Relaxed structures: amorphous SiO2/HfO2 with an oxide layer of 50% Al and 50% Pr

Each slab has the added oxide between SiO2 below and HfO2 above. Learned potentials melted, quenched and relaxed it. DFT then relaxed only its middle, for up to 12 steps.

A slab (Al4Hf24O108Pr4Si24), relaxed in r2SCAN:
164
Lattice="10.5 0 0 0 10.5 0 0 0 29" pbc="T T F"
O 7.371 4.934 5.309
O 4.651 5.591 5.281
O 2.756 3.813 5.517
O 6.246 7.569 5.496
O 1.428 1.684 5.556
O 9.384 2.866 5.551
O 9.777 0.232 5.821
Si 6.162 5.963 5.798
O 4.251 1.66 5.983
Si 10.389 1.69 6.125
Si 8.045 3.649 6.137
Si 3.29 5.213 6.1
O 2.093 6.323 6.112
O 6.211 10.37 6.122
Si 2.782 2.344 6.205
O 6.855 2.518 6.161
O 8.3 8.687 6.269
Si 6.706 8.83 6.442
O 0.492 8.458 6.459
Si 5.757 1.38 6.596
Si 9.676 9.382 6.704
Si 1.117 7.121 7.151
O 6.214 5.723 7.404
O 8.59 4.231 7.577
O 3.717 4.89 7.63
O 10.267 6.33 7.636
O 10.495 1.789 7.756
O 2.528 2.356 7.824
O 6.161 8.542 7.938
O 5.701 1.542 8.209
O 9.468 9.701 8.275
O 0.676 4.146 8.441
Si 9.78 4.975 8.403
Si 5.046 5.304 8.435
O 2.06 7.514 8.422
Si 1.121 2.605 8.598
O 5.54 3.983 9.225
Si 6.166 7.955 9.428
O 5.251 6.581 9.473
Si 5.686 2.416 9.625
Si 9.148 8.988 9.696
O 7.784 8.029 9.784
O 3.074 0.055 10.011
O 9.412 5.106 9.984
Si 1.511 7.557 9.97
O 1.12 2.011 10.054
O 0.026 8.198 10.055
O 5.309 8.918 10.456
O 6.951 2.066 10.552
O 4.353 2.207 10.603
O 1.271 6.086 10.552
O 2.725 8.164 10.835
O 9.022 10.149 10.797
Si 3.797 9.339 10.861
Si 3.32 1.159 11.207
Si 0.032 5.276 11.179
Si 0.693 2.427 11.553
O 0.843 4.008 11.752
O 9.665 2.184 11.883
Al 7.925 1.913 11.994
O 2.109 1.742 12.194
O 3.956 10.405 12.186
O 9.651 5.848 12.447
Si 9.294 9.98 12.413
O 8.976 8.391 12.703
O 0.262 10.284 12.914
O 8.095 0.425 13.008
O 1.034 7.514 12.979
O 7.279 3.039 13.254
Si 9.972 7.261 13.264
O 3.696 7.944 13.477
O 4.508 3.394 13.7
O 2.565 5.499 13.803
Si 2.398 7.093 13.858
Si 5.888 2.752 14.166
Pr 5.333 9.349 14.296
Pr 1.838 0.504 14.417
O 5.884 1.172 14.444
Al 3.131 4.07 14.601
Pr 8.558 4.672 14.78
O 9.537 6.912 14.799
O 2.059 2.75 15.058
O 1.809 7.553 15.332
O 7.63 9.23 15.273
O 10.385 1.285 15.381
O 6.77 6.151 15.435
O 6.402 3.547 15.537
Pr 8.093 0.954 15.59
O 0.337 4.714 15.738
O 3.645 10.07 15.655
O 3.854 4.635 16.143
Al 5.58 5.008 16.12
Hf 0.547 6.55 16.407
Hf 0.588 2.817 16.527
Hf 7.58 7.721 16.468
O 8.94 3.234 16.598
O 5.555 8.304 16.603
O 8.838 5.917 17.337
O 9.857 8.11 17.257
O 5.628 0.615 17.494
O 1.566 0.991 17.498
Hf 4.281 9.605 17.473
O 9.149 0.165 17.621
O 5.453 5.322 17.826
O 2.032 6.162 17.769
O 1.985 3.55 17.947
O 2.288 8.935 17.875
Al 3.49 4.59 18.015
Hf 0.458 9.722 18.054
Hf 8.782 4.217 18.489
O 7.343 7.841 18.551
O 10.184 2.79 18.762
O 7.422 2.744 18.919
O 4.123 3.005 18.887
Hf 5.628 1.649 19.137
Hf 2.272 1.923 19.116
O 4.319 8.151 19.09
Hf 8.897 1.256 19.232
Hf 5.724 6.702 19.186
Hf 9.219 7.1 19.189
Hf 2.407 7.375 19.246
O 3.776 0.486 19.501
O 10.253 5.426 19.522
O 0.43 8.18 19.527
O 3.725 5.652 19.635
O 0.3 0.366 19.713
O 7.473 5.532 19.697
O 7.192 0.304 19.758
O 2.035 1.524 21.308
O 5.53 1.522 21.302
O 9.039 1.525 21.3
O 2.036 6.772 21.304
O 5.533 6.773 21.304
O 9.037 6.776 21.301
O 2.034 4.25 21.498
O 5.531 4.252 21.493
O 9.033 4.253 21.494
O 2.036 9.499 21.496
O 5.532 9.501 21.5
O 9.036 9.505 21.496
Hf 0.287 0.121 21.788
Hf 3.783 0.12 21.793
Hf 7.284 0.119 21.787
Hf 0.283 5.37 21.787
Hf 3.782 5.371 21.789
Hf 7.282 5.37 21.787
Hf 2.033 2.786 22.889
Hf 5.532 2.785 22.883
Hf 9.033 2.784 22.882
Hf 2.034 8.035 22.887
Hf 5.533 8.034 22.888
Hf 9.035 8.037 22.884
O 0.284 1.496 23.259
O 3.785 1.497 23.262
O 7.285 1.495 23.253
O 0.281 3.937 23.313
O 3.783 3.938 23.315
O 7.28 3.935 23.309
O 0.284 6.747 23.256
O 3.783 6.745 23.259
O 7.285 6.746 23.256
O 0.284 9.188 23.313
O 3.782 9.187 23.32
O 7.284 9.186 23.313

A slab (Al4Hf24O108Pr4Si24), relaxed in r2SCAN:
164
Lattice="10.5 0 0 0 10.5 0 0 0 29" pbc="T T F"
O 0.847 8.879 5.078
O 0.932 1.259 5.294
O 0.265 6.257 5.405
O 2.784 7.264 5.421
Si 1.23 7.497 5.849
Si 0.783 10.255 5.929
O 1.045 3.868 5.999
O 5.348 8.243 6.031
O 8.918 4.305 6.067
O 4.71 5.647 6.158
Si 10.377 4.962 6.312
Si 4.135 7.156 6.277
Si 1.398 2.364 6.423
O 9.794 10.191 6.526
O 8.168 1.87 6.649
O 2.973 2.084 6.725
O 4.761 0.127 6.815
O 6.418 3.913 6.846
O 2.071 10.156 6.948
Si 7.937 3.423 7.022
O 7.31 9.97 7.03
Si 5.804 9.42 7.099
Si 8.584 0.428 7.273
Si 3.33 0.616 7.354
Si 5.347 4.935 7.474
O 1.03 7.616 7.478
O 0.608 2.029 7.804
O 3.703 7.353 7.836
O 10.328 5.417 7.874
O 4.253 4.157 8.383
O 5.888 6.121 8.496
O 8.192 3.64 8.596
Si 0.256 6.779 8.643
O 5.713 8.797 8.602
O 9.165 0.664 8.795
Si 4.938 7.411 8.893
O 3.46 0.611 8.962
Si 10.368 1.641 9.295
O 9.547 7.644 9.364
O 1.405 6.518 9.781
O 6.192 2.75 9.902
Si 4.697 3.543 9.949
Si 7.835 3.149 10.069
O 1.164 1.141 10.206
Si 2.802 0.996 10.339
O 9.354 2.445 10.347
O 4.334 7.74 10.359
O 3.51 2.456 10.644
Si 9.133 7.926 10.932
O 10.184 5.183 11.019
O 4.588 4.64 11.082
O 7.745 4.222 11.248
Si 0.875 6.248 11.284
O 8.395 9.345 11.256
O 3.344 10.267 11.283
O 8.157 6.761 11.498
Si 4.221 8.879 11.52
O 0.09 7.701 11.739
Si 8.789 5.266 11.864
O 5.792 9.134 12.026
Si 7.261 9.78 12.376
O 6.973 0.896 12.462
O 1.865 5.901 12.478
O 3.588 8.165 12.786
Pr 3.272 4.006 12.899
O 9.152 5.142 13.373
Si 6.435 1.826 13.722
O 6.835 3.396 13.736
O 1.168 3.044 13.755
O 7.694 9.068 13.782
O 4.804 1.873 13.983
Pr 1.464 7.906 13.986
Pr 5.434 7.456 14.226
O 5.061 5.202 14.266
O 0.231 9.679 14.718
Si 6.312 4.384 14.936
Al 9.113 8.976 14.923
O 7.205 1.216 14.974
Al 9.194 5.633 15.003
O 9.664 7.309 15.03
O 3.345 7.983 15.231
Si 1.176 3.453 15.281
O 7.475 5.393 15.371
O 2.838 3.7 15.457
O 0.079 4.665 15.746
O 2.814 0.517 15.867
Hf 4.015 2.104 15.928
O 5.743 3.494 16.236
O 8.689 9.928 16.341
O 5.575 8.039 16.483
Hf 3.81 9.361 16.521
O 0.881 2.586 16.688
O 5.287 0.489 16.81
Hf 7.455 0.841 16.842
Pr 0.521 0.13 16.929
O 2.183 8.968 17.582
O 8.903 2.015 17.706
O 3.874 2.495 17.934
Hf 0.176 4.163 17.99
O 4.16 5.606 18.093
O 6.642 5.558 18.061
O 1.321 5.834 18.088
O 9.405 5.803 18.053
Hf 5.485 7.22 18.323
O 10.06 8.766 18.28
Hf 5.487 3.901 18.43
O 4.524 9.208 18.501
O 6.394 1.909 18.615
O 7.085 10.062 18.579
Al 5.449 0.3 18.688
Al 0.199 7.154 18.712
O 1.793 0.489 19.288
O 1.655 3.745 19.367
Hf 2.795 5.675 19.549
Hf 8.063 5.686 19.546
O 7.09 7.544 19.528
Hf 2.85 2.147 19.626
Hf 8.206 2.25 19.607
Hf 8.544 9.092 19.55
Hf 2.745 9.161 19.564
O 9.521 3.842 19.818
O 1.649 7.49 19.815
O 6.984 3.933 19.87
O 4.193 7.287 20.04
O 9.234 0.459 20.097
O 4.343 0.589 20.067
O 4.195 3.912 20.083
O 9.526 7.229 20.147
O 3.055 2.157 21.714
O 8.302 2.155 21.71
O 3.05 5.649 21.716
O 8.3 5.649 21.718
O 3.054 9.147 21.717
O 8.302 9.146 21.716
O 5.579 2.15 21.906
O 0.328 2.151 21.911
O 5.577 5.649 21.913
O 0.326 5.65 21.919
O 0.328 9.148 21.914
O 5.578 9.149 21.911
Hf 4.466 0.4 22.2
Hf 9.716 0.4 22.197
Hf 4.462 3.899 22.199
Hf 9.713 3.899 22.203
Hf 4.463 7.397 22.2
Hf 9.713 7.399 22.206
Hf 1.8 2.15 23.298
Hf 7.05 2.15 23.294
Hf 1.799 5.648 23.303
Hf 7.048 5.648 23.301
Hf 1.799 9.148 23.301
Hf 7.048 9.148 23.299
O 0.653 0.4 23.724
O 3.093 0.402 23.669
O 5.903 0.401 23.724
O 8.342 0.402 23.665
O 0.65 3.898 23.73
O 3.091 3.899 23.672
O 5.9 3.898 23.724
O 8.342 3.898 23.674
O 0.65 7.401 23.734
O 3.09 7.398 23.671
O 5.9 7.4 23.727
O 8.34 7.399 23.676
